Relaxed surfaces of HgSnBi2 (Pmmn)

Miller indices refer to the conventional cell with roughly a = 3.4 Å, b = 6.3 Å, c = 11.4 Å. A slab's termination, or an adsorbate's site, needn't be the most stable one. Unless it was free, the lattice is the bulk crystal's, which may come from another functional.

A (001) slab (4 Bi, 2 Hg and 2 Sn atoms), relaxed in r2SCAN+rVV10 with the first 4 atoms held:
8
Lattice="3.323 0 0 0 6.1719 0 0 0 23.0638" pbc="T T F"
Bi 0.831 4.629 10.1
Sn 0.831 1.543 10.159
Sn 2.492 4.629 12.905
Bi 2.492 1.543 12.964
Hg 2.492 4.629 7.215
Bi 2.492 1.543 7.387
Bi 0.831 4.629 15.677
Hg 0.831 1.543 15.849

A (010) slab (12 Bi, 6 Hg and 6 Sn atoms), relaxed in r2SCAN+rVV10 with the first 8 atoms held:
24
Lattice="3.323 0 0 0 11.3351 0 0 0 29.8898" pbc="T T F"
Hg 0.831 1.366 13.402
Bi 2.492 4.236 13.402
Sn 0.831 7.041 13.402
Bi 2.492 9.874 13.402
Bi 0.831 1.461 16.488
Sn 2.492 4.295 16.488
Bi 0.831 7.099 16.488
Hg 2.492 9.969 16.488
Bi 2.492 4.16 7.133
Sn 0.831 7.025 7.24
Bi 2.492 9.852 7.341
Hg 0.831 1.338 7.377
Sn 2.492 4.278 10.188
Bi 0.831 7.08 10.282
Hg 2.492 9.981 10.321
Bi 0.831 1.462 10.492
Bi 2.492 9.873 19.398
Hg 0.831 1.354 19.569
Bi 2.492 4.255 19.607
Sn 0.831 7.057 19.702
Bi 0.831 1.484 22.548
Hg 2.492 9.997 22.512
Sn 2.492 4.31 22.65
Bi 0.831 7.175 22.757

A (011) slab (24 Bi, 12 Hg and 12 Sn atoms), relaxed in r2SCAN+rVV10 with the first 20 atoms held:
48
Lattice="3.323 0 0 0 25.813 0 0 0 29.4118" pbc="T T F"
Bi 2.492 7.924 11.299
Bi 2.492 20.831 11.299
Hg 0.831 5.441 12.65
Bi 0.831 11.837 12.682
Hg 0.831 18.348 12.65
Bi 0.831 24.743 12.682
Bi 2.492 2.921 14.023
Bi 2.492 15.827 14.023
Hg 2.492 9.316 14.055
Hg 2.492 22.222 14.055
Sn 0.831 0.457 15.364
Bi 0.831 6.833 15.406
Sn 0.831 13.364 15.364
Bi 0.831 19.74 15.406
Bi 2.492 10.876 16.719
Bi 2.492 23.782 16.719
Sn 2.492 4.345 16.761
Sn 2.492 17.251 16.761
Bi 0.831 1.881 18.103
Bi 0.831 14.788 18.103
Hg 2.448 16.307 7.022
Bi 1.212 9.106 7.126
Bi 0.709 21.853 7.145
Hg 0.573 2.556 7.304
Bi 2.503 13.101 8.536
Hg 1.161 6.646 8.565
Hg 0.647 19.373 8.556
Bi 2.432 25.616 8.604
Sn 1.626 10.472 9.746
Sn 0.709 23.191 9.813
Bi 0.954 4.106 10.016
Bi 0.754 16.9 10.131
Sn 2.221 1.31 11.22
Sn 2.691 14.204 11.302
Hg 0.749 8.323 18.06
Hg 0.813 21.078 18.08
Hg 2.551 12.238 19.269
Hg 2.422 25.106 19.333
Bi 2.059 5.806 19.595
Bi 3.009 18.381 19.72
Bi 0.885 22.374 20.725
Sn 1.36 3.047 20.9
Bi 0.62 9.549 20.864
Sn 0.328 15.64 20.993
Bi 2.156 0.334 21.99
Bi 3.07 12.703 22.038
Sn 2.551 20.135 22.154
Sn 2.371 7.247 22.25

A (101) slab (32 Bi, 16 Hg and 16 Sn atoms), relaxed in r2SCAN+rVV10 with the first 22 atoms held:
64
Lattice="6.1719 0 0 0 23.6243 0 0 0 27.242" pbc="T T F"
Sn 1.543 5.588 12.015
Bi 4.629 5.644 12.032
Sn 1.543 17.4 12.015
Bi 4.629 17.456 12.032
Bi 1.543 2.429 12.821
Sn 4.629 2.485 12.837
Bi 1.543 14.241 12.821
Sn 4.629 14.297 12.837
Hg 1.543 11.019 13.608
Bi 4.629 11.111 13.634
Hg 1.543 22.831 13.608
Bi 4.629 22.923 13.634
Bi 1.543 7.839 14.407
Hg 4.629 7.931 14.434
Bi 1.543 19.651 14.407
Hg 4.629 19.743 14.434
Sn 1.543 4.653 15.204
Bi 4.629 4.709 15.221
Sn 1.543 16.465 15.204
Bi 4.629 16.521 15.221
Sn 4.629 1.55 16.026
Sn 4.629 13.363 16.026
Bi 4.629 0.789 7.315
Hg 1.543 0.599 7.525
Bi 1.543 20.988 7.811
Bi 1.543 9.544 7.982
Hg 4.629 21.156 8.046
Hg 4.629 9.336 8.29
Sn 1.543 6.62 8.804
Bi 4.629 6.1 8.94
Bi 4.629 17.953 8.906
Sn 1.543 18.17 9.016
Sn 4.629 3.069 9.303
Bi 1.543 3.262 9.844
Bi 1.543 14.791 9.798
Sn 4.629 15.086 9.912
Bi 4.629 0.077 10.291
Hg 1.543 11.827 10.265
Hg 1.543 0.161 10.529
Bi 4.629 11.707 10.557
Bi 1.543 20.714 10.848
Bi 1.543 8.747 10.989
Hg 4.629 20.603 11.187
Hg 4.629 8.667 11.348
Bi 1.543 1.703 16.521
Hg 1.543 10.285 16.664
Bi 1.543 13.605 16.665
Bi 4.629 22.005 16.737
Hg 1.543 22.036 16.797
Bi 4.629 10.205 17.005
Bi 1.543 6.835 17.424
Bi 1.543 18.729 17.388
Hg 4.629 18.846 17.519
Hg 4.629 7.001 17.796
Bi 4.629 3.851 18.23
Bi 4.629 15.517 18.204
Sn 1.543 3.777 18.83
Sn 4.629 0.677 18.867
Sn 1.543 15.788 18.859
Sn 4.629 12.277 19.266
Bi 1.543 0.773 19.461
Hg 1.543 9.4 19.606
Bi 1.543 12.789 19.628
Bi 4.629 9.308 19.96
